Relaxed structures: Fd-3m Si(110) on Cmc21 Bi2SiO5(110)

2 cells of Si(110) on 1 of Bi2SiO5(110), with [001] along [001]; the film is strained by +4.8% and −2.2% in the plane and +0.0% along its normal. The learned potential PET-MAD placed the film on the substrate, for up to three pairs of terminations. DFT then relaxed up to 6 Å on each side of the interface, with the rest of the substrate held and the rest of the film rigid, and the same atoms of each slab alone.

The interface (Bi16H4O40Si56), relaxed in r2SCAN+rVV10:
116
Lattice="5.3101 0 0 0 8.0458 0 0 0 57.6" pbc="T T F"
Bi 4.846 4.346 6.781
O 3.321 5.763 7.269
O 3.7 2.759 7.371
O 3.202 0.245 8.402
O 0.659 3.653 8.386
Si 3.053 6.719 8.548
Bi 5.043 1.538 8.573
O 1.515 6.429 9.112
O 4.144 6.163 9.672
Bi 2.441 3.776 9.895
Si 0.353 6.205 10.286
O 4.101 2.148 10.384
O 1.429 2.044 10.574
O 0.705 4.795 10.965
O 0.42 7.441 11.308
Bi 2.646 0.336 11.456
Bi 5.302 2.786 12.132
O 3.047 3.943 12.203
O 4.106 1.097 13.015
O 1.451 1.062 13.113
O 3.047 6.556 13.147
Si 2.939 4.976 13.431
Bi 0.021 7.507 13.767
O 1.522 4.688 14.23
O 4.177 4.599 14.474
Bi 2.676 1.78 14.937
Si 0.284 4.311 15.273
O 4.106 0.179 15.59
O 0.392 2.731 15.557
O 1.451 0.144 15.688
O 0.392 5.344 16.501
Bi 2.676 6.473 16.632
Bi 0.021 0.957 17.214
O 3.047 2.085 17.344
O 4.106 7.285 18.157
O 3.047 4.699 18.288
O 1.451 7.25 18.255
Si 2.939 3.119 18.573
Bi 0.021 5.65 18.909
O 1.522 2.83 19.371
O 4.177 2.742 19.616
Bi 2.676 7.968 20.078
Si 0.284 2.453 20.415
O 0.392 0.874 20.699
O 4.106 6.368 20.732
O 1.451 6.332 20.83
O 0.337 3.464 21.665
Bi 2.675 4.668 21.776
Bi 0.057 7.079 22.407
O 3.134 0.184 22.634
O 4.099 5.422 23.239
O 3.005 2.827 23.389
O 1.427 5.361 23.374
Si 2.913 1.278 23.765
Bi 0.002 3.842 23.883
O 1.433 0.972 24.49
O 4.078 1.16 25.027
Si 0.218 0.46 25.444
O 5.261 6.934 25.356
Bi 3.168 6.367 25.809
O 3.971 4.436 25.866
Bi 2.518 3.057 26.571
O 0.702 0.903 26.948
O 1.417 4.791 27.29
Si 4.135 6.736 28.431
Si 0.013 0.748 28.491
Si 0.277 4.824 28.489
Si 4.205 2.834 28.663
Si 1.522 0.751 30.349
Si 2.827 6.776 30.399
Si 2.79 2.792 30.509
Si 1.498 4.798 30.489
Si 0.175 0.752 32.321
Si 4.158 6.81 32.345
Si 4.18 2.759 32.386
Si 0.13 4.793 32.382
Si 1.512 0.762 34.28
Si 2.806 2.773 34.28
Si 1.512 4.785 34.28
Si 2.806 6.796 34.28
Si 0.151 0.762 36.2
Si 4.167 2.773 36.201
Si 0.151 4.785 36.2
Si 4.167 6.796 36.201
Si 1.512 0.762 38.121
Si 2.806 2.773 38.121
Si 1.512 4.785 38.121
Si 2.806 6.796 38.121
Si 0.151 0.762 40.042
Si 4.167 2.773 40.042
Si 0.151 4.785 40.042
Si 4.167 6.796 40.042
Si 1.512 0.762 41.962
Si 2.806 2.773 41.962
Si 1.512 4.785 41.962
Si 2.806 6.796 41.962
Si 0.151 0.762 43.883
Si 4.167 2.773 43.883
Si 0.151 4.785 43.883
Si 4.167 6.796 43.883
Si 1.514 0.767 45.795
Si 2.804 2.778 45.796
Si 1.514 4.79 45.795
Si 2.804 6.801 45.796
Si 0.151 0.771 47.709
Si 4.17 2.781 47.709
Si 0.151 4.794 47.709
Si 4.17 6.804 47.709
Si 1.524 0.775 49.61
Si 2.796 2.788 49.612
Si 1.524 4.798 49.61
Si 2.796 6.81 49.612
H 0.647 0.775 50.821
H 3.674 2.788 50.821
H 0.647 4.798 50.821
H 3.674 6.811 50.821

The strained slab of Fd-3m Si(110) alone (H4Si48), relaxed in r2SCAN+rVV10:
52
Lattice="5.3101 0 0 0 8.0458 0 0 0 35.84" pbc="T T F"
Si 3.99 6.789 6.711
Si 4.06 2.766 6.784
Si 5.11 0.728 7.396
Si 5.109 4.805 7.399
Si 2.828 2.764 8.797
Si 2.852 6.787 8.796
Si 1.574 0.746 8.852
Si 1.574 4.784 8.853
Si 4.159 2.764 10.742
Si 4.169 6.788 10.748
Si 0.153 0.755 10.763
Si 0.152 4.774 10.764
Si 1.524 0.752 12.681
Si 2.818 2.764 12.68
Si 1.524 4.775 12.681
Si 2.818 6.787 12.68
Si 0.163 0.753 14.601
Si 4.179 2.764 14.601
Si 0.163 4.776 14.601
Si 4.179 6.787 14.601
Si 1.524 0.752 16.522
Si 2.818 2.764 16.521
Si 1.524 4.775 16.522
Si 2.818 6.787 16.521
Si 0.163 0.753 18.442
Si 4.179 2.764 18.442
Si 0.163 4.776 18.442
Si 4.179 6.787 18.442
Si 1.524 0.752 20.363
Si 2.818 2.764 20.363
Si 1.524 4.775 20.363
Si 2.818 6.787 20.363
Si 0.163 0.753 22.283
Si 4.179 2.764 22.284
Si 0.163 4.776 22.283
Si 4.179 6.787 22.284
Si 1.526 0.758 24.195
Si 2.816 2.769 24.197
Si 1.526 4.78 24.195
Si 2.816 6.792 24.197
Si 0.164 0.761 26.109
Si 4.182 2.772 26.11
Si 0.164 4.784 26.109
Si 4.182 6.795 26.11
Si 1.536 0.766 28.011
Si 2.808 2.778 28.012
Si 1.536 4.789 28.011
Si 2.808 6.801 28.012
H 0.66 0.766 29.222
H 3.686 2.779 29.222
H 0.66 4.789 29.222
H 3.686 6.802 29.222
